Relaxed crystal structures

K3Nb3O6(BO3)2 (P31m), relaxed in r2SCAN:
{"group": "P31m", "cell": {"a": 8.802, "c": 3.953}, "sites": [["K", "3c", 0.5961, 0, 0.51], ["Nb", "3c", 0.2462, 0, 0.0291], ["B", "2b", "1/3", "2/3", -0.0072], ["O", "3c", 0.2621, 0, 0.4943], ["O", "3c", 0.8204, 0, 0.9975], ["O", "6d", 0.5032, 0.1879, 0.9924]]}

K3Ta3O6(BO3)2 (P-62m), relaxed in r2SCAN:
{"group": "P-62m", "cell": {"a": 8.804, "c": 3.904}, "sites": [["K", "3f", 0.4045, 0, 0], ["Ta", "3g", 0.7537, 0, 0.5], ["B", "2d", "1/3", "2/3", 0.5], ["O", "3f", 0.7367, 0, 0], ["O", "3g", 0.1802, 0, 0.5], ["O", "6k", 0.1879, 0.6846, 0.5]]}

Ba3Ti3O6(BO3)2 (P31m), relaxed in r2SCAN:
{"group": "P31m", "cell": {"a": 8.761, "c": 3.882}, "sites": [["Ba", "3c", 0.5982, 0, 0.508], ["Ti", "3c", 0.2353, 0, 0.0313], ["B", "2b", "1/3", "2/3", 0.9957], ["O", "3c", 0.2624, 0, 0.4911], ["O", "3c", 0.8127, 0, 1.002], ["O", "6d", 0.505, 0.1837, 0.9937]]}

CsNbB2O6 (Pmn21), relaxed in r2SCAN:
{"group": "Pmn2_1", "cell": {"a": 7.579, "b": 3.995, "c": 9.766}, "sites": [["Cs", "2a", 0, 0.4693, 0.612], ["Nb", "2a", 0, 0.1142, 0.0018], ["B", "4b", 0.1632, -0.0112, 0.2901], ["O", "2a", 0, 0.5632, 0.0009], ["O", "2a", 0, -0.0347, 0.356], ["O", "4b", 0.1765, 1.0593, 0.1551], ["O", "4b", 0.309, -0.0657, 0.3672]]}

K3TaNb2O6(BO3)2 (Cm), relaxed in r2SCAN:
{"group": "Cm", "cell": {"a": 8.808, "b": 15.254, "c": 3.925, "beta": 90.17}, "sites": [["K", "2a", 0.596, 0, 0.507], ["K", "4b", 0.7012, 0.2975, 0.5065], ["Ta", "2a", 0.2464, 0, 0.0026], ["Nb", "4b", 0.877, 0.1231, 0.0257], ["B", "4b", -0.0006, 0.3336, 0.997], ["O", "2a", 0.2614, 0, 0.5011], ["O", "4b", 0.868, 0.1317, 0.4968], ["O", "2a", 0.8206, 0, 0.9987], ["O", "4b", 0.0895, 0.09, 1.0003], ["O", "4b", 0.4085, 0.0937, 1.0019], ["O", "4b", 0.6536, 0.1571, 0.9932], ["O", "4b", 0.9357, 0.252, 0.9953]]}

Rb3Ta3O6(BO3)2 (P-62m), relaxed in r2SCAN:
{"group": "P-62m", "cell": {"a": 8.866, "c": 3.931}, "sites": [["Rb", "3f", 0.4048, 0, 0], ["Ta", "3g", 0.755, 0, 0.5], ["B", "2d", "1/3", "2/3", 0.5], ["O", "3f", 0.7383, 0, 0], ["O", "3g", 0.1752, 0, 0.5], ["O", "6k", 0.1925, 0.6918, 0.5]]}

Cs3Ta3O6(BO3)2 (P31m), relaxed in r2SCAN:
{"group": "P31m", "cell": {"a": 8.931, "c": 4.047}, "sites": [["Cs", "3c", 0.5944, 0, 0.508], ["Ta", "3c", 0.2435, 0, 0.0302], ["B", "2b", "1/3", "2/3", 0.9999], ["O", "3c", 0.2562, 0, 0.4934], ["O", "3c", 0.8293, 0, 1.0013], ["O", "6d", 0.4988, 0.1956, 0.9996]]}

CsRb2Ta3O6(BO3)2 (Amm2), relaxed in r2SCAN:
{"group": "Amm2", "cell": {"a": 3.948, "b": 15.383, "c": 8.914}, "sites": [["Cs", "2a", 0, 0, 0], ["Rb", "4d", 0, 0.2025, 0.3922], ["Ta", "2b", 0.5, 0, 0.3522], ["Ta", "4e", 0.5, 0.1231, 0.7161], ["B", "4e", 0.5, 0.1667, 0.0952], ["O", "2a", 0, 0, 0.3382], ["O", "2b", 0.5, 0, 0.7626], ["O", "4d", 0, 0.1314, 0.7247], ["O", "4e", 0.5, 0.088, 0.5072], ["O", "4e", 0.5, 0.0977, 0.1939], ["O", "4e", 0.5, 0.1538, 0.9421], ["O", "4e", 0.5, 0.25, 0.1514]]}

Cs2RbTa3O6(BO3)2 (Cm), relaxed in PBE0:
{"group": "Cm", "cell": {"a": 8.878, "b": 15.439, "c": 4.006, "beta": 89.99}, "sites": [["Rb", "2a", 0.5954, 0, 0.5085], ["Cs", "4b", 0.7026, 0.2974, 0.5064], ["Ta", "2a", 0.2458, 0, 0.0255], ["Ta", "4b", 0.8771, 0.1211, 0.0262], ["B", "4b", 0.0002, 0.3333, 0.9988], ["O", "2a", 0.2621, 0, 0.4941], ["O", "4b", 0.8701, 0.128, 0.495], ["O", "2a", 0.823, 0, 0.0014], ["O", "4b", 0.085, 0.0847, 0.0008], ["O", "4b", 0.4034, 0.0969, 0.9972], ["O", "4b", 0.6531, 0.1516, 0.9982], ["O", "4b", 0.9457, 0.2496, 0.9996]]}

K6Ta3Nb3O12(BO3)4 (Pm), relaxed in r2SCAN:
{"group": "Pm", "cell": {"a": 8.807, "b": 15.254, "c": 3.918, "beta": 90}, "sites": [["K", "1a", 0.596, 0, 0.506], ["K", "2c", 0.7032, 0.2981, 0.5027], ["K", "1b", 0.0971, 0.5, 0.5028], ["K", "2c", 0.2028, 0.2024, 0.5059], ["Nb", "1a", 0.2468, 0, 0.021], ["Nb", "2c", 0.8774, 0.1232, 0.0201], ["Ta", "1b", 0.7474, 0.5, 0.0032], ["Ta", "2c", 0.378, 0.377, 0.0048], ["B", "2c", 0.0013, 0.3336, 0.9995], ["B", "2c", 0.5004, 0.1669, 0.9956], ["O", "1a", 0.264, 0, 0.4935], ["O", "2c", 0.8688, 0.1318, 0.4929], ["O", "1a", 0.8213, 0, 0.9951], ["O", "2c", 0.0901, 0.0896, 0.9951], ["O", "2c", 0.4095, 0.0943, 0.9912], ["O", "2c", 0.6547, 0.1577, 0.9903], ["O", "2c", 0.9378, 0.2519, 0.9903], ["O", "1b", 0.7637, 0.5, 0.5034], ["O", "2c", 0.3699, 0.3688, 0.5041], ["O", "1b", 0.3209, 0.5, 0.0038], ["O", "2c", 0.5913, 0.4099, 0.0035], ["O", "2c", 0.9105, 0.4062, 0.0035], ["O", "2c", 0.1557, 0.3426, 0.0043], ["O", "2c", 0.4369, 0.2486, 0.0046]]}

K6Ta3Nb3O12(BO3)4 (Pmc21), relaxed in r2SCAN:
{"group": "Pmc2_1", "cell": {"a": 15.254, "b": 3.918, "c": 17.612}, "sites": [["K", "2a", 0, 0.4968, 0.298], ["K", "4c", 0.2981, 0.5007, 0.3516], ["K", "2b", 0.5, 0.4995, 0.0485], ["K", "4c", 0.2024, 0.5035, 0.1015], ["Nb", "2a", 0, 0.0155, 0.1234], ["Nb", "4c", 0.1232, 0.0164, 0.9387], ["Ta", "2b", 0.5, 0.0008, 0.3737], ["Ta", "4c", 0.377, 0.0023, 0.189], ["B", "4c", 0.3336, -0.004, 0.0007], ["B", "4c", 0.1669, 0.0004, 0.2502], ["O", "2a", 0, 0.4882, 0.1321], ["O", "4c", 0.1319, 0.489, 0.9344], ["O", "2a", 0, -0.0085, 0.9107], ["O", "4c", 0.0896, -0.0091, 0.0451], ["O", "4c", 0.0943, 0.9849, 0.2048], ["O", "4c", 0.1576, 0.986, 0.8273], ["O", "4c", 0.2519, 0.9865, 0.9689], ["O", "2b", 0.5, 0.5014, 0.3819], ["O", "4c", 0.3688, 0.502, 0.1849], ["O", "2b", 0.5, 0.0017, 0.1604], ["O", "4c", 0.4099, 0.0016, 0.2957], ["O", "4c", 0.4062, 0.0014, 0.4553], ["O", "4c", 0.3425, 0.0025, 0.0779], ["O", "4c", 0.2486, 0.0023, 0.2185]]}
